Relaxed surfaces of PtSO4 (Im-3m)

Miller indices refer to the conventional cell with roughly a = 11.4 Å. A slab's termination, or an adsorbate's site, needn't be the most stable one. Unless it was free, the lattice is the bulk crystal's, which may come from another functional.

A (211) slab (72 O, 18 Pt and 18 S atoms), relaxed in r2SCAN with the first 36 atoms held:
108
Lattice="9.853 0 0 0 16.0898 0 0 0 27.516" pbc="T T F"
O 9.402 6.343 11.755
O 9.402 9.747 11.755
O 7.02 6.608 11.908
O 7.02 9.482 11.908
Pt 9.075 3.07 11.986
Pt 9.075 13.02 11.986
O 1.895 4.907 12.584
S 8.211 6.034 12.597
S 8.211 10.056 12.597
O 1.895 11.183 12.584
Pt 5.791 8.045 12.658
O 7.958 4.575 12.776
O 7.958 11.515 12.776
O 0.451 3.138 13.605
O 4.674 6.608 13.567
O 4.674 9.482 13.567
O 0.451 12.951 13.605
S 1.642 4.022 13.758
S 1.642 12.067 13.758
O 2.833 3.138 13.911
O 8.464 6.608 13.949
O 8.464 9.482 13.949
O 2.833 12.951 13.911
O 5.179 4.575 14.74
O 5.179 11.515 14.74
O 1.389 4.907 14.932
S 4.926 6.034 14.919
Pt 7.347 8.045 14.858
S 4.926 10.056 14.919
O 1.389 11.183 14.932
Pt 4.062 3.07 15.53
Pt 4.062 13.02 15.53
O 6.117 6.608 15.608
O 6.117 9.482 15.608
O 3.736 6.343 15.761
O 3.736 9.747 15.761
O 5.575 1.931 6.521
O 5.575 14.159 6.521
O 3.18 1.445 6.827
O 3.18 14.645 6.827
S 4.395 2.032 7.447
S 4.395 14.058 7.447
O 4.248 3.519 7.621
Pt 6.326 3.556 7.58
Pt 6.326 12.534 7.58
O 4.248 12.571 7.621
Pt 2.105 0 7.791
O 8.37 3.401 7.782
O 8.37 12.689 7.782
O 4.762 1.417 8.76
O 4.762 14.673 8.76
O 1.206 1.478 8.886
O 7.049 5.001 8.857
O 7.049 11.089 8.857
O 1.206 14.612 8.886
S 8.277 4.159 9.077
S 8.277 11.93 9.077
O 9.466 5.029 9.237
O 9.466 11.061 9.237
Pt 3.847 0 9.852
O 1.847 3.473 10.057
O 1.847 12.617 10.057
S 1.572 2.019 10.226
O 8.062 3.21 10.208
O 8.062 12.88 10.208
S 1.572 14.071 10.226
O 2.796 1.418 10.825
O 2.796 14.672 10.825
Pt 0.787 4.996 10.885
Pt 0.787 11.093 10.885
O 0.451 1.702 11.158
O 0.451 14.388 11.158
O 2.833 1.702 16.358
O 2.833 14.388 16.358
Pt 2.497 4.996 16.631
Pt 2.497 11.093 16.631
O 0.489 1.418 16.691
O 0.489 14.672 16.691
S 1.713 2.019 17.29
O 5.075 3.21 17.308
O 5.075 12.88 17.308
S 1.713 14.071 17.29
O 1.437 3.473 17.459
O 1.437 12.617 17.459
Pt 9.291 0 17.664
O 3.671 5.029 18.279
O 3.671 11.061 18.279
S 4.86 4.159 18.439
S 4.86 11.93 18.439
O 2.079 1.478 18.63
O 2.079 14.612 18.63
O 6.088 5.001 18.659
O 6.088 11.089 18.659
O 8.376 1.417 18.756
O 8.376 14.673 18.756
Pt 1.18 0 19.725
O 4.768 3.401 19.734
O 4.768 12.689 19.734
O 8.889 3.519 19.895
Pt 6.812 3.556 19.936
Pt 6.812 12.534 19.936
O 8.889 12.571 19.895
S 8.742 2.032 20.07
S 8.742 14.058 20.07
O 0.104 1.445 20.689
O 0.104 14.645 20.689
O 7.563 1.931 20.995
O 7.563 14.159 20.995

A (110) slab (48 O, 12 Pt and 12 S atoms), relaxed in r2SCAN with the first 34 atoms held:
72
Lattice="9.853 0 0 -3.2843 9.2895 0 0 0 30.3098" pbc="T T F"
O 8.464 0.982 11.685
O -1.895 8.307 11.685
O 4.674 1.174 12.017
O 7.02 4.492 12.017
O -0.451 4.798 12.017
O 1.895 8.116 12.017
Pt 5.791 2.873 12.085
Pt 0.778 6.417 12.085
S 8.211 1.161 13.144
S -1.642 8.128 13.144
O 7.02 2.003 13.453
O -0.451 7.286 13.453
O 1.895 0.191 13.718
O -0.451 1.85 13.718
O 7.02 7.439 13.718
O 4.674 9.098 13.718
Pt 0.778 1.1 15.155
Pt 5.791 8.189 15.155
O 1.895 0.191 16.592
O -0.451 1.85 16.592
O 7.02 7.439 16.592
O 4.674 9.098 16.592
O 7.02 2.003 16.857
O -0.451 7.286 16.857
S 8.211 1.161 17.166
S -1.642 8.128 17.166
Pt 5.791 2.873 18.224
Pt 0.778 6.417 18.224
O 4.674 1.174 18.293
O 7.02 4.492 18.293
O -0.451 4.798 18.293
O 1.895 8.116 18.293
O 8.464 0.982 18.625
O -1.895 8.307 18.625
Pt 3.281 4.639 8.057
O 3.971 2.712 8.23
O 1.233 4.648 8.23
O 5.328 4.634 8.222
O 2.593 6.568 8.222
O 6.35 2.476 8.656
O 0.218 6.812 8.656
S 5.16 3.316 8.926
S 1.406 5.97 8.926
O 6.118 0.142 10.247
Pt 7.403 1.731 10.173
O 8.474 3.471 10.249
O -1.905 5.816 10.247
Pt -0.835 7.557 10.173
O 0.448 9.147 10.249
O 4.857 3.537 10.372
O 1.716 5.758 10.372
S 4.926 0 11.129
S -1.642 4.644 11.129
S 4.927 0 19.18
S -1.642 4.645 19.18
O 4.853 3.532 19.938
O 1.712 5.752 19.938
O 6.121 0.143 20.061
Pt 7.404 1.733 20.137
O 8.474 3.474 20.063
O -1.906 5.818 20.061
Pt -0.834 7.558 20.137
O 0.45 9.147 20.063
S 5.162 3.319 21.384
S 1.408 5.973 21.384
O 6.351 2.477 21.653
O 0.219 6.813 21.653
O 3.975 2.721 22.088
O 5.336 4.641 22.079
O 1.241 4.655 22.088
O 2.597 6.578 22.079
Pt 3.288 4.65 22.253

A (111) slab (96 O, 24 Pt and 24 S atoms), relaxed in r2SCAN with the first 60 atoms held:
144
Lattice="16.0898 0 0 8.0449 13.9342 0 0 0 26.4548" pbc="T T F"
Pt 3.07 1.772 10.721
Pt 13.02 1.772 10.721
Pt 8.045 10.39 10.721
O 12.951 5.819 11.332
O 19.228 5.819 11.332
O 11.515 8.307 11.332
O 20.665 8.307 11.332
O 14.653 13.743 11.332
O 17.527 13.743 11.332
S 6.034 1.161 11.585
S 10.056 1.161 11.585
S 4.022 4.645 11.585
S 12.067 4.645 11.585
S 6.034 8.128 11.585
S 10.056 8.128 11.585
O 4.575 0.982 11.838
O 11.515 0.982 11.838
O 3.138 3.471 11.838
O 12.951 3.471 11.838
O 6.608 9.481 11.838
O 9.482 9.481 11.838
Pt 13.02 7.517 12.449
Pt 19.159 7.517 12.449
Pt 16.09 12.834 12.449
O 6.608 1.85 12.776
O 9.482 1.85 12.776
O 4.907 4.798 12.776
O 11.183 4.798 12.776
O 6.343 7.286 12.776
O 9.747 7.286 12.776
O 14.388 6.648 13.679
O 17.791 6.648 13.679
O 12.951 9.137 13.679
O 19.228 9.137 13.679
O 14.653 12.084 13.679
O 17.527 12.084 13.679
Pt 8.045 1.1 14.005
Pt 4.975 6.417 14.005
Pt 11.114 6.417 14.005
O 14.653 4.453 14.617
O 17.527 4.453 14.617
O 11.183 10.463 14.617
O 20.996 10.463 14.617
O 12.62 12.952 14.617
O 19.56 12.952 14.617
S 14.079 5.806 14.87
S 18.101 5.806 14.87
S 12.067 9.289 14.87
S 20.112 9.289 14.87
S 14.079 12.773 14.87
S 18.101 12.773 14.87
O 6.608 0.191 15.122
O 9.482 0.191 15.122
O 3.47 5.627 15.122
O 12.62 5.627 15.122
O 4.907 8.116 15.122
O 11.183 8.116 15.122
Pt 16.09 3.544 15.734
Pt 11.114 12.162 15.734
Pt 21.065 12.162 15.734
O 14.403 3.102 6.923
O 17.776 3.102 6.923
O 9.888 10.923 6.923
O 22.292 10.923 6.923
O 11.575 13.844 6.923
O 20.605 13.844 6.923
Pt 16.09 4.141 7.488
Pt 11.632 11.863 7.488
Pt 20.548 11.863 7.488
O 5.18 1.359 7.966
O 10.91 1.359 7.966
O 3.767 3.807 7.966
O 12.323 3.807 7.966
O 6.632 8.769 7.966
O 9.458 8.769 7.966
S 4.306 0.183 8.181
S 11.784 0.183 8.181
S 2.311 3.638 8.181
S 13.778 3.638 8.181
S 6.05 10.114 8.181
S 10.04 10.114 8.181
O 14.414 4.994 8.319
O 17.765 4.994 8.319
O 11.532 9.986 8.319
O 20.648 9.986 8.319
O 13.207 12.888 8.319
O 18.972 12.888 8.319
Pt 5.105 2.947 9.184
Pt 10.985 2.947 9.184
Pt 8.045 8.04 9.184
O 3.371 0.285 9.344
O 12.719 0.285 9.344
O 1.932 2.777 9.344
O 14.158 2.777 9.344
O 6.606 10.873 9.344
O 9.484 10.873 9.344
O 6.38 2.002 10.41
O 9.71 2.002 10.41
O 4.924 4.524 10.41
O 11.166 4.524 10.41
O 6.589 7.408 10.41
O 9.501 7.408 10.41
O 14.634 6.527 16.044
O 17.546 6.527 16.044
O 12.969 9.41 16.044
O 19.211 9.41 16.044
O 14.425 11.932 16.044
O 17.754 11.932 16.044
O 14.651 3.061 17.111
O 17.529 3.061 17.111
O 9.977 11.157 17.111
O 22.203 11.157 17.111
O 11.416 13.649 17.111
O 20.764 13.649 17.111
Pt 16.09 5.894 17.271
Pt 13.149 10.987 17.271
Pt 19.03 10.987 17.271
O 5.162 1.046 18.136
O 10.927 1.046 18.136
O 3.487 3.948 18.136
O 12.603 3.948 18.136
O 6.369 8.94 18.136
O 9.72 8.94 18.136
S 14.095 3.821 18.274
S 18.085 3.821 18.274
S 10.356 10.296 18.274
S 21.823 10.296 18.274
S 12.351 13.751 18.274
S 19.829 13.751 18.274
O 14.677 5.166 18.489
O 17.503 5.166 18.489
O 11.812 10.128 18.489
O 20.368 10.128 18.489
O 13.225 12.575 18.489
O 18.955 12.575 18.489
Pt 3.587 2.071 18.967
Pt 12.503 2.071 18.967
Pt 8.045 9.793 18.967
O 3.53 0.091 19.532
O 12.56 0.091 19.532
O 1.843 3.011 19.532
O 14.247 3.011 19.532
O 6.359 10.832 19.532
O 9.731 10.832 19.532
